Relaxed structures: Fm-3m YH2(110) on Ia-3 Gd2O3(110)

4 cells of YH2(110) on 1 of Gd2O3(110), with [1-11] along [1-1-1]; the film is strained by +3.2% and +3.2% in the plane and −1.2% along its normal. The learned potential PET-MAD placed the film on the substrate, for up to three pairs of terminations. DFT then relaxed up to 6 Å on each side of the interface, with the rest of the substrate held and the rest of the film rigid, and the same atoms of each slab alone.

The interface (40 Gd, 56 H, 60 O and 28 Y atoms), relaxed in r2SCAN+rVV10:
184
Lattice="9.281 0 0 -3.0936 8.7502 0 0 0 43.2" pbc="T T F"
O 5.227 0.868 6.708
O 5.501 8.121 6.747
Gd 1.771 5.185 6.78
O 3.972 5.198 6.826
O -0.416 5.6 6.938
Gd 4.447 2.975 6.974
Gd -1.784 7.336 6.978
Gd 7.387 1.198 7.13
O 2.098 3.131 7.052
O 6.569 3.303 7.114
Gd 4.451 6.703 8.327
O -0.764 8.646 8.306
O 2.084 6.516 8.448
O -0.491 2.303 8.599
Gd -1.507 4.33 8.564
Gd 1.518 8.736 8.628
O 6.686 6.398 8.735
Gd 1.705 2.024 8.908
O 6.862 0.111 8.973
O 4.056 2.179 8.975
O 4.108 5.671 10.348
Gd -1.333 7.495 10.33
O 6.68 3.291 10.371
Gd 7.919 1.392 10.536
O -0.475 5.331 10.46
Gd 1.743 5.739 10.545
O 2.074 3.516 10.607
O 0.865 0.794 10.708
O 0.834 7.917 10.693
Gd 4.456 3.443 10.767
Gd 7.54 4.512 12.139
O 3.95 8.743 12.057
O -2.355 6.801 12.151
O 3.833 1.873 12.282
Gd 1.547 2.188 12.376
Gd 4.641 6.563 12.376
O -0.739 2.502 12.47
O 2.355 6.324 12.601
Gd 1.741 8.613 12.614
O 5.331 4.383 12.695
Gd 7.928 0.957 14.033
O 2.238 3.554 14.104
O -0.856 5.189 14.117
O 1.01 0.875 14.199
Gd 4.447 3.007 14.271
Gd -1.741 7.382 14.271
O 0.489 7.807 14.342
O 5.699 1.107 14.437
O 5.177 7.485 14.424
Gd 1.353 5.606 14.508
O 5.448 4.3 15.846
O 8.271 2.14 15.94
Gd 1.353 2.325 15.927
O 2.605 6.7 16.071
Gd 4.641 0 16.165
Gd -1.547 4.375 16.165
O 3.582 2.05 16.259
Gd 4.835 6.426 16.403
O -2.083 6.61 16.39
O 0.739 4.45 16.484
Gd 4.835 3.144 17.822
O 1.01 1.265 17.906
O 0.489 7.643 17.893
O 5.699 0.943 17.988
Gd 7.928 1.368 18.059
Gd 1.741 5.743 18.059
O 5.177 7.875 18.131
O 7.043 3.562 18.213
O 3.95 5.196 18.226
Gd -1.741 7.794 18.297
O 0.861 4.386 19.642
Gd 4.426 0.139 19.717
O 3.813 2.424 19.699
Gd 1.54 2.196 19.934
O 6.934 6.251 19.875
Gd 4.645 6.56 19.964
O 2.363 6.892 20.053
O 8.543 1.954 20.159
Gd -1.337 4.24 20.173
O 2.222 0.013 20.299
Gd 1.765 5.362 21.644
O 5.241 0.815 21.714
O 5.34 7.887 21.717
Gd 4.444 3.04 21.799
O 4.095 5.277 21.797
O 6.695 3.429 21.917
Gd -1.742 7.369 21.887
Gd 7.481 1.185 22.025
O 2.057 3.127 21.97
O -0.474 5.463 22.017
O -0.601 2.155 23.646
O 2.072 6.456 23.641
Gd 4.481 6.715 23.579
O -0.848 8.665 23.572
Gd -1.466 4.337 23.668
Gd 4.614 0.04 23.834
O 4.054 2.327 23.85
O 6.722 6.327 23.804
O 6.864 0.045 23.89
Gd 1.685 2.063 23.893
H 6.823 3.274 25.528
H 3.943 5.375 25.502
Y -1.605 7.596 25.509
Y 7.762 1.091 25.589
H -0.662 5.496 25.57
H 5.385 7.679 25.638
H 0.746 0.988 25.704
H 5.379 1.058 25.745
H 2.317 3.347 25.668
Y 1.599 5.566 25.652
H 0.717 7.641 25.692
Y 4.551 3.135 25.811
H -0.756 2.225 27.433
H 0.747 4.347 27.414
Y -1.524 4.352 27.436
H 5.465 4.412 27.431
H 6.913 6.486 27.358
H 2.347 6.588 27.434
H -0.795 8.741 27.413
H 3.825 8.684 27.404
H 3.804 2.101 27.543
Y 1.516 2.172 27.466
Y 4.639 6.543 27.471
Y 1.494 8.728 27.508
Y 7.708 1.077 29.225
H 6.944 3.247 29.249
Y 1.548 5.436 29.236
H -0.758 5.457 29.243
Y -1.576 7.625 29.22
H 5.41 7.663 29.249
H 0.735 1.035 29.26
H 5.418 1.107 29.285
H 2.324 3.288 29.278
Y 4.643 3.274 29.269
H 3.843 5.425 29.271
H 0.718 7.588 29.287
Y 1.533 2.165 31.065
H 3.845 2.151 31.067
H 8.505 2.179 31.065
H 0.751 4.339 31.067
H 5.412 4.367 31.065
Y 7.721 4.352 31.065
Y 4.627 6.54 31.065
H 6.938 6.527 31.067
H 2.318 6.554 31.065
H -0.776 8.742 31.065
Y 1.533 8.727 31.065
H 3.845 8.714 31.067
H 0.762 1.073 32.877
H 5.403 1.072 32.878
Y 7.721 1.07 32.863
H 2.309 3.26 32.878
Y 4.628 3.257 32.863
H 6.949 3.261 32.877
H -0.785 5.448 32.878
Y 1.534 5.445 32.863
H 3.856 5.449 32.877
Y -1.56 7.633 32.863
H 0.762 7.636 32.877
H 5.403 7.635 32.878
H 2.344 0.023 34.684
H 3.825 2.12 34.682
H -0.75 2.21 34.684
H 0.731 4.308 34.682
H 5.437 4.398 34.684
H 6.918 6.496 34.682
H 2.344 6.585 34.684
H 3.825 8.683 34.682
Y 1.539 2.163 34.756
Y 7.726 4.35 34.756
Y 4.632 6.538 34.756
Y 1.538 8.725 34.756
Y 7.729 1.068 36.293
Y 4.635 3.256 36.293
Y 1.541 5.443 36.293
Y -1.552 7.631 36.293
H 0.7 0.978 36.6
H 5.474 1.159 36.603
H 6.888 3.166 36.6
H 2.38 3.347 36.603
H 3.794 5.354 36.6
H -0.713 5.535 36.603
H 0.7 7.541 36.6
H 5.474 7.722 36.603

The strained slab of Fm-3m YH2(110) alone (56 H and 28 Y atoms), relaxed in r2SCAN+rVV10:
84
Lattice="9.281 0 0 -3.0936 8.7502 0 0 0 25.6" pbc="T T F"
H 0.701 0.994 7.304
H 5.454 1.153 7.303
H 6.888 3.181 7.303
H 2.36 3.341 7.303
H 3.795 5.369 7.304
H -0.733 5.528 7.303
H 0.701 7.556 7.303
H 5.454 7.716 7.303
Y 7.718 1.074 7.546
Y 4.624 3.261 7.546
Y 1.531 5.449 7.546
Y -1.563 7.636 7.546
Y 1.529 2.168 9.134
Y 7.717 4.356 9.134
Y 4.623 6.543 9.134
Y 1.53 8.73 9.134
H 2.336 0.029 9.169
H 3.816 2.121 9.169
H -0.757 2.216 9.169
H 0.722 4.308 9.169
H 5.43 4.404 9.169
H 6.91 6.496 9.169
H 2.336 6.591 9.17
H 3.816 8.683 9.169
H 0.747 1.065 10.992
H 5.402 1.085 10.992
Y 7.715 1.075 11.002
H 2.308 3.273 10.992
Y 4.621 3.262 11.002
H 6.935 3.252 10.992
Y 1.528 5.45 11.002
H 3.841 5.44 10.992
H -0.786 5.46 10.992
Y -1.566 7.637 11.002
H 0.747 7.628 10.992
H 5.402 7.648 10.992
Y 1.526 2.168 12.8
H 3.838 2.155 12.801
H 8.498 2.183 12.8
H 0.744 4.343 12.801
H 5.405 4.371 12.8
Y 7.714 4.356 12.8
Y 4.62 6.544 12.8
H 6.932 6.53 12.801
H 2.311 6.558 12.8
H -0.783 8.746 12.8
Y 1.526 8.731 12.8
H 3.838 8.718 12.801
H 0.755 1.077 14.611
H 5.396 1.076 14.612
Y 7.714 1.074 14.598
H 2.302 3.264 14.612
Y 4.621 3.261 14.598
H 6.943 3.265 14.611
Y 1.527 5.449 14.598
H -0.792 5.451 14.612
H 3.849 5.452 14.611
Y -1.567 7.636 14.598
H 0.755 7.64 14.611
H 5.396 7.639 14.612
H 2.337 0.026 16.418
H 3.818 2.124 16.417
H -0.757 2.214 16.418
H 0.724 4.312 16.417
H 5.431 4.401 16.418
H 6.912 6.499 16.417
H 2.337 6.589 16.418
H 3.818 8.687 16.417
Y 1.532 2.166 16.49
Y 7.719 4.354 16.49
Y 4.625 6.541 16.49
Y 1.532 8.729 16.49
Y 7.722 1.072 18.027
Y 4.628 3.26 18.027
Y 1.534 5.447 18.027
Y -1.559 7.635 18.027
H 0.694 0.982 18.335
H 5.467 1.163 18.338
H 6.881 3.17 18.335
H 2.374 3.351 18.338
H 3.787 5.357 18.335
H -0.72 5.538 18.338
H 0.694 7.545 18.335
H 5.467 7.726 18.338

The interface (40 Gd, 56 H, 60 O and 28 Y atoms), relaxed in r2SCAN+rVV10:
184
Lattice="9.281 0 0 -3.0936 8.7502 0 0 0 43.2" pbc="T T F"
O 0.876 4.303 6.639
O 3.855 2.333 6.705
Gd 4.344 0.209 6.839
O 6.716 5.975 6.87
O 2.48 7.079 6.919
Gd 1.564 2.264 7.013
Gd 4.66 6.597 7.028
O 2.286 0.023 7.24
O -0.645 2.017 7.211
Gd -1.237 4.229 7.175
Gd 1.751 5.41 8.333
O 5.312 7.934 8.546
O 5.322 0.85 8.621
O 4.087 5.288 8.61
Gd -1.749 7.345 8.623
Gd 4.469 3.035 8.714
O 6.683 3.417 8.845
Gd 7.563 1.28 8.945
O 2.132 3.162 8.914
O -0.466 5.474 8.858
O 2.097 6.539 10.337
O -0.739 8.64 10.258
Gd 4.433 6.73 10.383
O -0.471 2.337 10.515
Gd 4.632 0 10.608
Gd -1.538 4.38 10.597
O 6.663 6.421 10.657
Gd 1.75 2.035 10.822
O 4.095 2.215 10.831
O 6.93 0.077 10.915
Gd -1.353 7.519 12.197
O 6.676 3.268 12.268
O 4.104 5.64 12.281
Gd 7.928 1.368 12.434
O -0.489 5.319 12.362
Gd 1.741 5.743 12.434
O 2.084 3.5 12.506
O 0.856 0.821 12.6
O 0.856 7.937 12.587
Gd 4.447 3.418 12.672
O 3.95 8.743 14.009
Gd 7.54 4.512 14.091
O -2.355 6.801 14.104
O 3.833 1.873 14.234
Gd 1.547 2.188 14.329
Gd 4.641 6.563 14.329
O -0.739 2.502 14.423
O 5.331 4.383 14.648
O 2.355 6.324 14.554
Gd 1.741 8.613 14.566
Gd 7.928 0.957 15.985
O 2.238 3.554 16.057
O -0.856 5.189 16.07
O 1.01 0.875 16.151
Gd 4.447 3.007 16.223
Gd -1.741 7.382 16.223
O 0.489 7.807 16.295
O 5.699 1.107 16.389
O 5.177 7.485 16.376
Gd 1.353 5.606 16.461
O 5.448 4.3 17.798
O 8.271 2.14 17.892
Gd 1.353 2.325 17.88
O 2.605 6.7 18.023
Gd 4.641 0 18.117
Gd -1.547 4.375 18.117
O 3.582 2.05 18.212
O -2.083 6.61 18.342
O 0.739 4.45 18.437
Gd 4.835 6.426 18.355
O 1.018 1.244 19.828
Gd 4.845 3.136 19.778
O 5.706 0.933 19.95
O 0.488 7.656 19.859
Gd 7.936 1.355 20
Gd 1.739 5.756 20.029
O 7.053 3.555 20.146
O 5.168 7.867 20.084
O 3.933 5.184 20.165
Gd -1.751 7.791 20.233
O 0.897 4.375 21.635
Gd 4.46 0.138 21.701
O 3.903 2.436 21.709
O 6.903 6.275 21.811
Gd 1.605 2.202 21.856
Gd 4.584 6.534 21.925
O 2.315 6.867 22.033
O 8.593 1.913 22.106
Gd -1.332 4.249 22.099
O 2.247 0.021 22.225
O 5.301 0.79 23.745
Gd 1.683 5.25 23.657
O 4.011 5.263 23.708
Gd -1.76 7.433 23.718
O 5.277 7.799 23.688
O 6.787 3.378 23.756
Gd 7.516 1.154 23.945
O 2.118 3.01 23.884
Gd 4.526 3.087 23.87
O -0.597 5.537 23.9
H 2.384 0.002 25.48
H 2.249 6.653 25.501
H -0.696 2.253 25.632
Y 7.701 4.365 25.632
Y 4.596 6.525 25.561
H 6.851 6.5 25.694
Y 4.713 0.088 25.815
H 3.861 2.157 25.8
H 0.837 4.373 25.753
H 5.409 4.387 25.773
H 3.838 8.715 25.807
Y 1.595 2.272 25.855
H -0.752 5.548 27.434
H 3.83 5.452 27.445
H 5.432 7.68 27.448
H 0.737 1.053 27.532
Y 7.758 1.106 27.526
H 6.952 3.264 27.506
Y 1.554 5.501 27.53
H 0.731 7.619 27.469
Y -1.573 7.688 27.485
H 5.461 1.147 27.558
Y 4.677 3.303 27.563
H 2.368 3.363 27.565
H 2.323 0.032 29.317
Y 4.623 0.01 29.314
H -0.744 2.24 29.335
Y 1.554 2.199 29.326
Y -1.526 4.406 29.291
H 0.77 4.377 29.321
H 5.455 4.437 29.335
H 2.341 6.615 29.332
Y 4.635 6.589 29.279
H 6.943 6.569 29.292
H 3.849 8.748 29.327
H 3.853 2.17 29.359
H 0.767 1.101 31.13
H 5.427 1.129 31.128
Y 7.736 1.115 31.128
H 2.333 3.317 31.128
Y 4.642 3.302 31.128
H 6.954 3.289 31.13
H -0.76 5.504 31.128
Y 1.549 5.49 31.128
H 3.86 5.476 31.13
Y -1.545 7.677 31.128
H 0.767 7.664 31.13
H 5.427 7.692 31.128
H 2.325 0.022 32.941
Y 4.643 0.02 32.926
H 6.965 0.023 32.94
H -0.769 2.21 32.941
Y 1.549 2.207 32.926
H 3.871 2.211 32.94
Y -1.544 4.395 32.926
H 0.778 4.399 32.94
H 5.418 4.397 32.941
H -2.316 6.586 32.94
H 2.325 6.585 32.941
Y 4.643 6.582 32.926
H 0.747 1.07 34.745
H 5.453 1.16 34.747
H 2.359 3.348 34.747
H 6.934 3.258 34.745
H 3.84 5.446 34.745
H -0.734 5.535 34.747
H 0.747 7.633 34.745
H 5.453 7.723 34.747
Y 7.741 1.112 34.819
Y 4.648 3.3 34.819
Y 1.554 5.488 34.819
Y -1.54 7.675 34.819
Y 4.651 0.018 36.356
Y 1.557 2.206 36.356
Y -1.537 4.393 36.356
Y 4.651 6.581 36.356
H 2.396 0.109 36.666
H 3.81 2.116 36.663
H -0.698 2.297 36.666
H 0.716 4.303 36.663
H 5.49 4.484 36.666
H 6.903 6.491 36.663
H 2.396 6.672 36.666
H 3.81 8.678 36.663
